Relaxed surfaces of BaSr2Si3N6 (P21/c)

Miller indices refer to the conventional cell with roughly a = 17.0 Å, b = 7.3 Å, c = 5.5 Å, beta = 101.1°. A slab's termination, or an adsorbate's site, needn't be the most stable one. Unless it was free, the lattice is the bulk crystal's, which may come from another functional.

A (100) slab (4 Ba, 24 N, 12 Si and 8 Sr atoms), relaxed in r2SCAN+rVV10:
48
Lattice="5.5254 0 0 0 7.3742 0 0 0 30.5404" pbc="T T F"
Ba 2.256 0.366 7.964
Ba 5.019 3.321 7.964
N 4.909 0.677 8.704
N 2.146 3.01 8.704
N 3.648 5.466 8.74
N 0.886 5.596 8.74
Si 2.229 4.684 9.254
Si 4.992 6.377 9.254
Si 4.794 1.062 10.432
Si 2.032 2.626 10.432
N 3.267 1.599 11.009
N 0.504 2.088 11.009
N 2.203 4.298 10.992
N 4.966 6.763 10.992
Sr 4.76 4.266 11.684
Sr 1.997 6.795 11.684
Sr 4.675 0.553 13.442
Sr 1.912 3.134 13.442
N 1.698 0.627 14.117
N 4.46 3.06 14.117
N 0.624 5.307 14.136
N 3.387 5.755 14.136
Si 4.634 4.728 14.706
Si 1.871 6.333 14.706
Si 1.598 1.041 15.834
Si 4.361 2.646 15.834
N 0.083 1.619 16.404
N 2.845 2.068 16.404
N 4.534 4.314 16.423
N 1.772 6.747 16.423
Sr 1.557 4.24 17.099
Sr 4.32 6.821 17.099
Sr 1.472 0.579 18.856
Sr 4.235 3.108 18.856
N 4.029 0.611 19.548
N 1.266 3.076 19.548
N 2.965 5.286 19.531
N 0.203 5.776 19.531
Si 1.438 4.749 20.109
Si 4.2 6.313 20.109
Si 4.003 0.997 21.287
Si 1.24 2.69 21.287
N 2.584 1.779 21.8
N 5.347 1.909 21.8
N 1.323 4.364 21.836
N 4.086 6.697 21.836
Ba 3.976 4.054 22.576
Ba 1.213 7.008 22.576

A (100) slab (8 Ba, 48 N, 24 Si and 16 Sr atoms), relaxed in r2SCAN+rVV10 with the first 52 atoms held:
96
Lattice="5.5254 0 0 0 7.3742 0 0 0 47.1835" pbc="T T F"
Si 4.628 4.728 14.705
Si 1.865 6.333 14.705
Si 1.604 1.041 15.836
Si 4.367 2.646 15.836
N 0.095 1.63 16.399
N 2.858 2.057 16.399
N 4.529 4.314 16.424
N 1.767 6.747 16.424
Sr 1.565 4.231 17.088
Sr 4.328 6.83 17.088
Sr 1.508 0.506 18.873
Sr 4.271 3.182 18.873
N 4.162 0.647 19.548
N 1.399 3.04 19.548
N 2.918 5.425 19.505
N 0.156 5.636 19.505
Si 1.473 4.729 20.107
Si 4.236 6.332 20.107
Si 4.155 1.036 21.273
Si 1.392 2.651 21.273
N 1.423 4.328 21.829
N 4.185 6.733 21.829
N 2.759 1.817 21.869
N 5.521 1.87 21.869
Ba 4.145 4.167 22.64
Ba 1.383 6.894 22.64
Ba 4.143 0.48 24.543
Ba 1.38 3.207 24.543
N 0.004 5.504 25.314
N 2.767 5.557 25.314
N 1.34 0.641 25.355
N 4.103 3.046 25.355
Si 4.133 4.723 25.911
Si 1.371 6.338 25.911
Si 1.29 1.042 27.077
Si 4.052 2.645 27.077
N 4.126 4.334 27.635
N 1.363 6.727 27.635
N 5.37 1.738 27.678
N 2.607 1.949 27.678
Sr 1.254 4.193 28.311
Sr 4.017 6.869 28.311
Sr 1.197 0.544 30.096
Sr 3.96 3.143 30.096
N 3.759 0.627 30.759
N 0.996 3.06 30.759
N 2.668 5.317 30.785
N 5.43 5.744 30.785
Si 1.159 4.728 31.348
Si 3.921 6.333 31.348
Si 3.66 1.041 32.479
Si 0.897 2.646 32.479
Ba 2.245 0.366 7.961
Ba 5.008 3.321 7.961
N 4.903 0.678 8.705
N 2.14 3.009 8.705
N 3.639 5.469 8.739
N 0.876 5.592 8.739
Si 2.222 4.683 9.252
Si 4.984 6.378 9.252
Si 4.79 1.061 10.433
Si 2.028 2.626 10.433
N 3.265 1.603 11.012
N 0.502 2.085 11.012
N 2.197 4.299 10.991
N 4.96 6.763 10.991
Sr 4.756 4.264 11.683
Sr 1.994 6.797 11.683
Sr 4.67 0.556 13.443
Sr 1.907 3.131 13.443
N 1.696 0.625 14.116
N 4.458 3.062 14.116
N 0.618 5.307 14.138
N 3.38 5.754 14.138
N 2.145 1.62 33.045
N 4.908 2.067 33.045
N 1.067 4.312 33.067
N 3.83 6.749 33.067
Sr 3.618 4.243 33.74
Sr 0.856 6.818 33.74
Sr 3.532 0.577 35.5
Sr 0.769 3.11 35.5
N 0.565 0.611 36.193
N 3.328 3.076 36.193
N 5.023 5.29 36.171
N 2.26 5.772 36.171
Si 3.498 4.749 36.75
Si 0.735 6.313 36.75
Si 0.541 0.996 37.931
Si 3.304 2.691 37.931
N 4.65 1.782 38.445
N 1.887 1.905 38.445
N 3.385 4.366 38.479
N 0.623 6.696 38.479
Ba 0.518 4.053 39.223
Ba 3.28 7.009 39.223
